Relaxed structures: CuPd(110) on TiO2(101) (rutile structure)

The metal film is strained to fit the substrate, and the learned potential PET-MAD placed it. DFT then relaxed the substrate's upper half and the film's two nearest planes, with the rest of the film rigid.

The strained film alone (24 Cu and 24 Pd atoms), relaxed in r2SCAN+rVV10:
48
Lattice="-5.4516 0 0 0 -13.75 0 0 0 28.3276" pbc="T T F"
Cu -1.567 -8.09 16.265
Pd -4.373 -7.938 16.254
Pd -2.349 -5.755 16.284
Cu -5.144 -5.597 16.273
Cu -4.197 -12.506 16.428
Pd -1.455 -12.536 16.439
Pd -2.99 -10.238 16.391
Cu -0.238 -10.183 16.411
Cu -1.009 -3.49 16.428
Pd -3.714 -3.432 16.405
Pd -5.279 -1.127 16.44
Cu -2.536 -1.144 16.411
Cu -0.653 -6.854 18.267
Pd -3.398 -13.726 18.497
Cu -0.669 -13.726 18.514
Pd -5.209 -11.442 18.529
Cu -2.485 -11.446 18.517
Cu -4.272 -9.162 18.46
Pd -1.537 -9.154 18.539
Pd -3.39 -6.85 18.516
Pd -5.245 -4.548 18.536
Cu -2.499 -4.54 18.473
Cu -4.325 -2.253 18.521
Pd -1.604 -2.25 18.525
Cu -4.333 -12.604 20.599
Pd -1.607 -12.604 20.599
Pd -3.424 -10.313 20.599
Cu -0.698 -10.312 20.599
Pd -5.241 -8.021 20.599
Cu -2.515 -8.021 20.599
Cu -4.333 -5.729 20.599
Pd -1.607 -5.729 20.599
Pd -3.424 -3.438 20.599
Cu -0.698 -3.437 20.599
Pd -5.241 -1.146 20.599
Cu -2.515 -1.146 20.599
Pd -5.241 -11.458 22.696
Cu -2.515 -11.458 22.696
Cu -4.333 -9.167 22.696
Pd -1.607 -9.167 22.696
Pd -3.424 -6.875 22.696
Cu -0.698 -6.875 22.696
Pd -5.241 -4.583 22.696
Cu -2.515 -4.583 22.696
Cu -4.333 -2.292 22.696
Pd -1.607 -2.292 22.696
Pd -3.424 0 22.696
Cu -0.698 0 22.696

The substrate's slab alone (48 O and 24 Ti atoms), relaxed in r2SCAN+rVV10:
72
Lattice="-5.4516 0 0 0 -13.75 0 0 0 28.3276" pbc="T T F"
O -4.374 -10.49 5.5
O -1.648 -10.135 5.5
O -4.374 -5.907 5.5
O -1.648 -5.551 5.5
O -4.374 -1.323 5.5
O -1.648 -0.968 5.5
Ti -0.374 -11.217 6.308
Ti -3.099 -9.409 6.308
Ti -0.374 -6.633 6.308
Ti -3.099 -4.825 6.308
Ti -0.374 -2.05 6.308
Ti -3.099 -0.242 6.308
O -4.751 -12.844 6.947
O -2.025 -12.364 6.947
O -4.751 -8.261 6.947
O -2.025 -7.781 6.947
O -4.751 -3.677 6.947
O -2.025 -3.198 6.947
O -0.508 -10.54 7.987
O -3.234 -10.084 7.987
O -0.508 -5.957 7.987
O -3.234 -5.501 7.987
O -0.508 -1.374 7.987
O -3.234 -0.918 7.987
Ti -4.836 -13.593 8.648
Ti -2.11 -11.615 8.649
Ti -4.836 -9.01 8.648
Ti -2.11 -7.032 8.649
Ti -4.836 -4.426 8.648
Ti -2.11 -2.449 8.649
O -0.896 -12.853 9.462
O -3.622 -12.355 9.462
O -0.896 -8.27 9.462
O -3.622 -7.772 9.462
O -0.896 -3.686 9.462
O -3.622 -3.189 9.462
O -2.087 -10.569 10.417
O -4.813 -10.056 10.417
O -2.087 -5.986 10.417
O -4.813 -5.472 10.417
O -2.087 -1.403 10.417
O -4.813 -0.889 10.417
Ti -3.609 -11.301 11.237
Ti -0.883 -9.324 11.237
Ti -3.609 -6.717 11.237
Ti -0.883 -4.74 11.237
Ti -3.609 -2.134 11.237
Ti -0.883 -0.157 11.237
O -2.482 -12.833 11.9
O -5.208 -12.375 11.9
O -2.482 -8.25 11.9
O -5.208 -7.791 11.9
O -2.482 -3.667 11.9
O -5.208 -3.208 11.9
O -3.692 -10.552 12.939
O -0.966 -10.073 12.939
O -3.692 -5.969 12.939
O -0.966 -5.489 12.939
O -3.692 -1.385 12.939
O -0.966 -0.906 12.939
Ti -2.616 -13.508 13.58
Ti -5.341 -11.7 13.58
Ti -2.616 -8.925 13.58
Ti -5.341 -7.117 13.58
Ti -2.616 -4.341 13.58
Ti -5.341 -2.533 13.58
O -4.068 -12.782 14.387
O -1.342 -12.426 14.387
O -4.068 -8.198 14.387
O -1.342 -7.843 14.387
O -4.068 -3.615 14.387
O -1.342 -3.26 14.387

The strained film alone (24 Cu and 24 Pd atoms), relaxed in r2SCAN+rVV10:
48
Lattice="-5.4516 0 0 0 -13.75 0 0 0 28.3276" pbc="T T F"
Cu -3.873 -11.712 16.561
Pd -1.148 -11.712 16.604
Pd -2.965 -9.42 16.604
Cu -0.239 -9.421 16.561
Pd -4.782 -7.129 16.604
Cu -2.056 -7.129 16.561
Cu -3.873 -4.837 16.561
Pd -1.148 -4.837 16.604
Pd -2.965 -2.545 16.604
Cu -0.239 -2.546 16.561
Pd -4.782 -0.254 16.604
Cu -2.056 -0.254 16.561
Pd -2.966 -12.859 18.661
Cu -0.24 -12.859 18.673
Pd -4.783 -10.567 18.661
Cu -2.057 -10.567 18.673
Cu -3.875 -8.276 18.673
Pd -1.149 -8.276 18.661
Pd -2.966 -5.984 18.661
Cu -0.24 -5.984 18.673
Pd -4.783 -3.692 18.661
Cu -2.057 -3.692 18.673
Cu -3.875 -1.401 18.673
Pd -1.149 -1.401 18.661
Cu -3.872 -11.711 20.767
Pd -1.146 -11.711 20.767
Pd -2.964 -9.42 20.767
Cu -0.238 -9.42 20.767
Pd -4.781 -7.128 20.767
Cu -2.055 -7.128 20.767
Cu -3.872 -4.836 20.767
Pd -1.146 -4.836 20.767
Pd -2.964 -2.545 20.767
Cu -0.238 -2.545 20.767
Pd -4.781 -0.253 20.767
Cu -2.055 -0.253 20.767
Pd -2.964 -12.857 22.864
Cu -0.238 -12.857 22.864
Pd -4.781 -10.566 22.864
Cu -2.055 -10.566 22.864
Cu -3.872 -8.274 22.864
Pd -1.146 -8.274 22.864
Pd -2.964 -5.982 22.864
Cu -0.238 -5.982 22.864
Pd -4.781 -3.691 22.864
Cu -2.055 -3.691 22.864
Cu -3.872 -1.399 22.864
Pd -1.146 -1.399 22.864
